Relaxed structures: Nb4MoSSe9

The amount of Sb in Nb4MoSSe9 was varied, by putting it in place of one Se atom (site 8 of 9) in cells of 45 and 15 atoms. In each cell the atoms and the lattice relaxed.

Nb4MoSSe9 (R3m), spin-polarized, relaxed in r2SCAN+D3(BJ) (doubtful):
{"group": "R3m", "cell": {"a": 3.422, "c": 95.701}, "sites": [["Mo", "3a", 0, 0, 0.5978], ["Nb", "3a", 0, 0, 0.1976], ["Nb", "3a", 0, 0, 0.3985], ["Nb", "3a", 0, 0, 0.7964], ["Nb", "3a", 0, 0, 0.9977], ["S", "3a", 0, 0, 0.4474], ["Se", "3a", 0, 0, 0.0476], ["Se", "3a", 0, 0, 0.0827], ["Se", "3a", 0, 0, 0.2476], ["Se", "3a", 0, 0, 0.2813], ["Se", "3a", 0, 0, 0.4809], ["Se", "3a", 0, 0, 0.6468], ["Se", "3a", 0, 0, 0.6819], ["Se", "3a", 0, 0, 0.8468], ["Se", "3a", 0, 0, 0.8819]]}

Sb substituting for Se (site 8 of 9) in Nb4MoSSe9 (R3m), 3.7% Sb, spin-polarized, relaxed in rVV10:
45
Lattice="-0.0003 -5.9876 -0.0009 -5.1849 2.9935 0.0017 1.7362 -1.0024 -32.2422" pbc="T T T"
Nb 0.006 -3.995 -32.035
Nb -1.722 -1.001 -32.034
Nb -3.451 1.992 -32.033
Se -3.451 -2 -30.327
Se 0.006 -2 -30.327
Se -1.722 0.994 -30.327
Se -1.722 -2.998 -27.279
Se -3.45 -0.004 -27.278
Se 0.006 -0.004 -27.279
Mo -3.45 -2 -25.625
Mo 0.006 -2 -25.626
Mo -1.721 0.994 -25.625
Se -1.723 -2.999 -23.978
Se -3.449 -0.003 -23.977
Se 0.009 -0.005 -23.978
Se 0.005 -3.998 -20.922
Se -1.72 -0.999 -20.922
Se -3.449 1.991 -20.866
Nb -1.715 -2.987 -19.208
Nb -3.456 -0.016 -19.207
Nb 0.005 -0.003 -19.204
Se 0.004 -3.994 -17.458
Se -1.724 -1 -17.457
Sb -3.452 1.993 -17.001
Se -3.452 -1.996 -14.213
Se 0.002 -2 -14.213
Se -1.721 0.994 -14.212
Nb 0.005 -3.995 -12.475
Nb -1.723 -1.001 -12.474
Nb -3.452 1.993 -12.473
S -3.452 -1.999 -10.966
S 0.005 -1.999 -10.967
S -1.722 0.994 -10.966
Se -1.729 -2.993 -7.997
Se -3.458 0 -7.996
Se -0.001 0 -7.997
Nb -3.457 -1.996 -6.279
Nb -0.001 -1.996 -6.28
Nb -1.729 0.998 -6.279
Se -1.729 -2.994 -4.571
Se -3.457 0 -4.57
Se 0 0 -4.571
Se -0.002 -3.99 -1.507
Se -1.731 -0.997 -1.506
Se -3.459 1.997 -1.505

Sb substituting for Se (site 8 of 9) in Nb4MoSSe9 (R3m), 3.7% Sb, spin-polarized, relaxed in r2SCAN+D3(BJ) (doubtful):
45
Lattice="-0.0006 -5.9148 -0.0001 -5.1214 2.9568 0.0003 1.708 -0.9861 -32.0992" pbc="T T T"
Nb 0 -3.943 -31.88
Nb -1.707 -0.986 -31.88
Nb -3.414 1.971 -31.88
Se -3.415 -1.972 -30.198
Se 0 -1.972 -30.199
Se -1.707 0.986 -30.198
Se -1.706 -2.959 -27.113
Se -3.413 -0.001 -27.113
Se 0.002 -0.001 -27.113
Mo -3.413 -1.973 -25.495
Mo 0.001 -1.973 -25.495
Mo -1.705 0.985 -25.495
Se -1.707 -2.959 -23.88
Se -3.413 0 -23.88
Se 0.003 -0.002 -23.88
Se -0.001 -3.948 -20.817
Se -1.704 -0.983 -20.817
Se -3.41 1.969 -20.759
Nb -1.696 -2.943 -19.136
Nb -3.421 -0.017 -19.136
Nb 0.001 -0.001 -19.131
Se -0.002 -3.943 -17.425
Se -1.708 -0.984 -17.425
Sb -3.414 1.971 -17.033
Se -3.415 -1.967 -14.144
Se -0.004 -1.974 -14.144
Se -1.703 0.983 -14.143
Nb 0 -3.943 -12.432
Nb -1.707 -0.986 -12.432
Nb -3.414 1.971 -12.434
S -3.414 -1.972 -10.939
S 0 -1.972 -10.939
S -1.707 0.985 -10.939
Se -1.708 -2.957 -7.941
Se -3.415 0 -7.941
Se -0.001 0 -7.941
Nb -3.415 -1.972 -6.255
Nb -0.001 -1.971 -6.255
Nb -1.708 0.986 -6.255
Se -1.708 -2.957 -4.573
Se -3.415 0 -4.573
Se 0 0 -4.573
Se -0.001 -3.943 -1.466
Se -1.708 -0.985 -1.466
Se -3.415 1.972 -1.466

Sb substituting for Se (site 8 of 9) in Nb4MoSSe9 (R3m), 11.1% Sb, spin-polarized, relaxed in rVV10:
15
Lattice="-3.4347 0 0 1.7173 -2.9745 0 1.7173 0.9915 32.9636" pbc="T T T"
Nb 0 0 0.183
Se -1.717 -0.992 1.897
Se 0 -1.983 4.952
Mo -1.717 -0.992 6.614
Se 0 -1.983 8.267
Se 0 0 11.354
Nb 0 -1.983 13.054
Sb 0 0 15.362
Se 1.717 -0.992 18.677
Nb 0 0 20.425
S 1.717 -0.992 21.941
Se 0 -1.983 24.923
Nb 1.717 -0.992 26.647
Se 0 -1.983 28.363
Se 0 0 31.425

Sb substituting for Se (site 8 of 9) in Nb4MoSSe9 (R3m), 11.1% Sb, spin-polarized, relaxed in r2SCAN+D3(BJ) (doubtful):
15
Lattice="-3.3891 0 0 1.6946 -2.9351 0 1.6946 0.9784 32.8343" pbc="T T T"
Nb 0 0 0.188
Se -1.695 -0.978 1.879
Se 0 -1.957 4.975
Mo -1.695 -0.978 6.604
Se 0 -1.957 8.224
Se 0 0 11.312
Nb 0 -1.957 12.976
Sb 0 0 15.244
Se 1.695 -0.978 18.623
Nb 0 0 20.345
S 1.695 -0.978 21.847
Se 0 -1.957 24.846
Nb 1.695 -0.978 26.541
Se 0 -1.957 28.232
Se 0 0 31.33
